Relaxed structures: P-31m SrSb2O6(10-12) on Pnna GeAsSe(001)

2 cells of SrSb2O6(10-12) on 2 of GeAsSe(001), with [10-1-1] along [100]; the film is strained by −3.6% and −4.0% in the plane and +4.7% along its normal. The learned potential PET-MAD placed the film on the substrate, for up to three pairs of terminations. DFT then relaxed up to 6 Å on each side of the interface, with the rest of the substrate held and the rest of the film rigid, and the same atoms of each slab alone.

The interface (32 As, 32 Ge, 96 O, 32 Sb, 32 Se and 16 Sr atoms), relaxed in r2SCAN+rVV10:
240
Lattice="10.1823 0 0 0 10.1889 0 0 0 56" pbc="T T F"
Se 4.739 1.583 6.784
Se 9.83 1.583 6.784
Se 2.9 8.609 6.781
Se 7.992 8.609 6.781
As 2.148 4.232 7.059
As 7.239 4.232 7.059
As 0.402 5.965 7.058
As 5.493 5.965 7.058
Ge 3.823 0 8.266
Ge 8.914 0 8.266
Ge 1.03 2.556 8.458
Ge 6.122 2.556 8.458
Ge 1.521 7.64 8.459
Ge 6.612 7.64 8.459
Ge 3.821 5.096 8.662
Ge 8.912 5.096 8.662
As 2.145 0.879 9.858
As 7.237 0.879 9.858
As 0.406 9.315 9.863
As 5.497 9.315 9.863
Se 4.718 3.491 10.137
Se 9.809 3.491 10.137
Se 2.925 6.698 10.137
Se 8.016 6.698 10.137
Se 2.181 3.502 12.76
Se 7.272 3.502 12.76
Se 0.365 6.687 12.76
Se 5.456 6.687 12.76
As 4.691 0.873 12.995
As 9.783 0.873 12.995
As 2.945 9.316 12.995
As 8.037 9.316 12.995
Ge 1.273 5.094 14.246
Ge 6.364 5.094 14.246
Ge 3.595 2.547 14.422
Ge 8.687 2.547 14.422
Ge 4.041 7.642 14.422
Ge 9.133 7.642 14.422
Ge 1.273 0 14.597
Ge 6.364 0 14.597
As 4.691 4.222 15.848
As 9.783 4.222 15.848
As 2.945 5.967 15.848
As 8.037 5.967 15.848
Se 2.181 1.592 16.083
Se 7.272 1.592 16.083
Se 0.365 8.597 16.083
Se 5.456 8.597 16.083
Se 4.726 1.592 18.682
Se 9.818 1.592 18.682
Se 2.91 8.597 18.682
Se 8.002 8.597 18.682
As 2.146 4.222 18.917
As 7.237 4.222 18.917
As 0.4 5.967 18.917
As 5.491 5.967 18.917
Ge 3.818 0 20.168
Ge 8.909 0 20.168
Ge 1.05 2.547 20.343
Ge 6.141 2.547 20.343
Ge 1.496 7.642 20.343
Ge 6.587 7.642 20.343
Ge 3.818 5.094 20.519
Ge 8.909 5.094 20.519
As 2.146 0.873 21.77
As 7.237 0.873 21.77
As 0.4 9.316 21.77
As 5.491 9.316 21.77
Se 4.726 3.502 22.005
Se 9.818 3.502 22.005
Se 2.91 6.687 22.005
Se 8.002 6.687 22.005
Se 2.134 3.528 24.552
Se 0.292 6.716 24.621
Se 5.539 6.676 24.623
Se 7.308 3.487 24.672
As 9.804 0.834 24.927
As 4.7 0.882 24.908
As 2.953 9.339 24.898
As 7.995 9.35 24.977
Ge 1.257 5.122 26.057
Ge 6.421 5.094 26.142
Ge 3.496 2.545 26.23
Ge 4.071 7.625 26.224
Ge 8.747 2.541 26.326
Ge 9.136 7.663 26.35
Ge 6.337 0.072 26.585
Ge 1.288 10.161 26.553
As 4.612 4.231 27.586
As 2.916 6.025 27.639
As 9.858 4.22 27.723
As 8.088 5.936 27.748
Se 2.143 1.664 27.96
Se 7.31 1.687 28.02
Se 0.396 8.536 28.017
Se 5.484 8.509 27.961
O 5.648 0.751 29.939
O 5.669 5.819 29.865
O 2.49 4.215 30.013
O 2.487 9.334 30.002
Sb 4.329 4.691 30.505
Sb 4.311 9.79 30.511
O 0.718 1.421 30.827
O 0.718 6.513 30.817
Sr 7.598 4.864 31.188
Sr 7.608 9.955 31.176
O 9.964 3.989 31.426
O 9.968 9.081 31.427
O 5.277 3.418 31.466
O 5.25 8.498 31.46
Sb 1.529 4.949 31.639
Sb 1.528 10.047 31.65
O 3.39 5.653 31.936
O 3.382 0.553 31.957
O 8.499 1.774 32.411
O 8.5 6.87 32.409
Sb 0.217 2.375 32.487
Sb 0.22 7.465 32.483
O 1.925 3.343 32.708
O 1.926 8.435 32.705
O 0.969 5.858 33.345
O 0.959 0.765 33.354
Sr 4.032 2.407 33.447
O 7.217 4.064 33.42
Sr 4.03 7.498 33.448
O 7.218 9.16 33.416
O 6.214 1.464 33.965
O 6.217 6.558 33.961
Sb 7.924 2.421 34.212
Sb 7.926 7.518 34.211
O 9.785 3.037 34.287
O 9.788 8.128 34.284
O 4.754 4.328 34.885
O 4.754 9.419 34.886
Sb 6.611 4.97 35.055
Sb 6.61 10.063 35.054
O 8.309 0.841 35.309
O 8.31 5.937 35.308
O 3.317 1.484 35.782
Sr 0.242 4.965 35.834
O 3.316 6.578 35.783
Sr 0.242 10.06 35.834
O 7.346 3.351 35.888
O 7.346 8.446 35.888
O 2.375 4.008 36.383
O 2.375 9.102 36.383
Sb 4.075 4.976 36.624
Sb 4.075 10.07 36.624
O 5.926 0.54 36.774
O 5.926 5.634 36.774
O 0.946 1.759 37.3
O 0.946 6.853 37.3
Sb 2.799 2.413 37.453
Sb 2.799 7.507 37.453
O 4.499 3.38 37.693
O 4.499 8.475 37.693
O 9.708 4.035 38.19
O 9.708 9.13 38.19
O 3.55 0.804 38.305
Sr 6.628 2.418 38.251
O 3.55 5.899 38.305
Sr 6.628 7.512 38.251
O 8.761 1.46 38.8
O 8.761 6.555 38.8
Sb 0.279 2.428 39.042
Sb 0.279 7.523 39.042
O 2.13 3.087 39.192
O 2.13 8.181 39.192
O 7.332 4.306 39.718
O 7.332 9.4 39.718
Sb 9.185 4.96 39.87
Sb 9.185 10.054 39.87
O 0.703 0.833 40.111
O 0.703 5.927 40.111
O 5.912 1.488 40.607
O 5.912 6.582 40.607
O 9.936 3.351 40.723
Sr 2.832 4.965 40.669
O 9.936 8.446 40.723
Sr 2.832 10.06 40.669
O 4.965 4.008 41.218
O 4.965 9.102 41.218
Sb 6.665 4.976 41.46
Sb 6.665 10.07 41.46
O 8.516 0.54 41.609
O 8.516 5.634 41.609
O 3.536 1.759 42.135
O 3.536 6.853 42.135
Sb 5.389 2.413 42.288
Sb 5.389 7.507 42.288
O 7.089 3.38 42.528
O 7.089 8.475 42.528
O 2.116 4.035 43.025
O 2.116 9.13 43.025
O 6.14 0.804 43.141
Sr 9.218 2.418 43.087
O 6.14 5.899 43.141
Sr 9.218 7.512 43.087
O 1.147 1.449 43.614
O 1.147 6.544 43.614
Sb 2.853 2.416 43.86
Sb 2.853 7.51 43.86
O 4.711 3.066 44.031
O 4.711 8.16 44.031
O 9.852 4.344 44.649
O 9.852 9.438 44.649
Sb 1.534 4.961 44.714
Sb 1.534 10.056 44.714
O 3.255 0.821 44.947
O 3.255 5.915 44.947
Sr 5.46 4.993 45.443
Sr 5.46 10.087 45.443
O 2.239 3.31 45.504
O 2.239 8.405 45.504
O 8.477 1.521 45.596
O 8.477 6.615 45.596
O 7.523 4.032 46.255
O 7.523 9.126 46.255
O 0.969 0.512 46.523
Sb 9.238 5.009 46.457
O 0.969 5.607 46.523
Sb 9.238 10.103 46.457
O 6.049 1.723 46.977
O 6.049 6.818 46.977
Sb 7.922 2.426 47.329
Sb 7.922 7.52 47.329
O 4.223 4.061 47.443
O 4.223 9.155 47.443
O 9.679 3.39 47.517
O 9.679 8.484 47.517
Sr 1.847 2.557 47.744
Sr 1.847 7.652 47.744
O 8.744 0.858 48.124
O 8.744 5.952 48.124
Sb 5.123 2.726 48.376
Sb 5.123 7.82 48.376
O 6.93 3.123 48.958
O 6.93 8.217 48.958
O 3.74 1.819 49.205
O 3.74 6.913 49.205

The strained slab of P-31m SrSb2O6(10-12) alone (96 O, 32 Sb and 16 Sr atoms), relaxed in r2SCAN+rVV10:
144
Lattice="10.1823 0 0 0 10.1889 0 0 0 33.6" pbc="T T F"
O 5.686 0.472 7.052
O 5.685 5.565 7.05
O 2.505 4.287 7.317
O 2.505 9.382 7.317
Sb 4.315 4.662 7.893
Sb 4.316 9.756 7.893
O 0.715 1.446 8.156
O 0.714 6.54 8.155
Sr 7.604 4.841 8.511
Sr 7.605 9.935 8.511
O 5.215 3.332 8.828
O 9.961 4.009 8.753
O 5.216 8.425 8.827
O 9.962 9.103 8.753
Sb 1.527 4.975 8.954
Sb 1.528 10.07 8.954
O 3.405 0.566 9.303
O 3.404 5.661 9.302
O 8.489 1.79 9.741
O 8.489 6.885 9.741
Sb 0.216 2.392 9.814
Sb 0.216 7.487 9.814
O 1.922 3.369 10.022
O 1.922 8.463 10.022
O 0.975 0.787 10.676
O 0.974 5.882 10.676
Sr 3.989 2.4 10.829
O 7.205 4.079 10.758
Sr 3.989 7.494 10.829
O 7.204 9.173 10.758
O 6.202 1.476 11.308
O 6.202 6.571 11.308
Sb 7.916 2.433 11.546
Sb 7.916 7.528 11.546
O 9.777 3.052 11.617
O 9.776 8.146 11.616
O 4.742 4.339 12.229
O 4.742 9.434 12.229
Sb 6.601 4.981 12.398
Sb 6.601 10.075 12.398
O 8.302 0.853 12.645
O 8.302 5.948 12.645
O 3.299 1.491 13.13
O 3.299 6.585 13.13
O 7.335 3.361 13.232
Sr 0.231 4.975 13.178
O 7.335 8.455 13.232
Sr 0.231 10.069 13.178
O 2.364 4.017 13.727
O 2.364 9.111 13.727
Sb 4.064 4.985 13.969
Sb 4.064 10.079 13.969
O 5.915 0.549 14.119
O 5.915 5.644 14.119
O 0.935 1.768 14.645
O 0.935 6.863 14.645
Sb 2.788 2.422 14.797
Sb 2.788 7.516 14.797
O 4.488 3.39 15.037
O 4.488 8.484 15.037
O 9.697 4.045 15.534
O 9.697 9.139 15.534
O 3.539 0.814 15.65
Sr 6.617 2.428 15.596
O 3.539 5.908 15.65
Sr 6.617 7.522 15.596
O 8.75 1.47 16.145
O 8.75 6.564 16.145
Sb 0.268 2.438 16.387
Sb 0.268 7.532 16.387
O 2.119 3.096 16.536
O 2.119 8.191 16.536
O 7.321 4.316 17.062
O 7.321 9.41 17.062
Sb 9.174 4.969 17.215
Sb 9.174 10.064 17.215
O 0.692 0.842 17.455
O 0.692 5.937 17.455
O 5.901 1.497 17.952
Sr 2.821 4.975 18.014
O 5.901 6.592 17.952
Sr 2.821 10.069 18.014
O 9.925 3.361 18.067
O 9.925 8.455 18.067
O 4.954 4.017 18.562
O 4.954 9.111 18.562
Sb 6.654 4.985 18.804
Sb 6.654 10.079 18.804
O 8.505 0.549 18.954
O 8.505 5.644 18.954
O 3.525 1.768 19.48
O 3.525 6.863 19.48
Sb 5.378 2.422 19.632
Sb 5.378 7.516 19.632
O 7.078 3.39 19.873
O 7.078 8.484 19.873
Sr 9.207 2.428 20.431
O 2.105 4.045 20.37
Sr 9.207 7.522 20.431
O 2.105 9.139 20.37
O 6.129 0.814 20.485
O 6.129 5.908 20.485
O 1.136 1.459 20.958
O 1.136 6.553 20.958
Sb 2.842 2.425 21.204
Sb 2.842 7.52 21.204
O 4.7 3.075 21.376
O 4.7 8.17 21.376
O 9.841 4.353 21.993
O 9.841 9.448 21.993
Sb 1.523 4.971 22.058
Sb 1.523 10.065 22.058
O 3.244 0.83 22.292
O 3.244 5.925 22.292
O 2.228 3.32 22.848
Sr 5.449 5.002 22.788
O 2.228 8.414 22.848
Sr 5.449 10.097 22.788
O 8.466 1.53 22.941
O 8.466 6.625 22.941
O 7.512 4.041 23.599
O 7.512 9.135 23.599
Sb 9.227 5.018 23.801
Sb 9.227 10.113 23.801
O 0.958 0.522 23.867
O 0.958 5.616 23.867
O 6.038 1.733 24.322
O 6.038 6.827 24.322
Sb 7.911 2.435 24.673
Sb 7.911 7.53 24.673
O 4.212 4.071 24.788
O 4.212 9.165 24.788
O 9.668 3.399 24.862
O 9.668 8.494 24.862
Sr 1.836 2.567 25.088
Sr 1.836 7.661 25.088
O 8.733 0.867 25.468
O 8.733 5.962 25.468
Sb 5.112 2.735 25.721
Sb 5.112 7.829 25.721
O 6.919 3.133 26.303
O 6.919 8.227 26.303
O 3.729 1.828 26.55
O 3.729 6.923 26.55
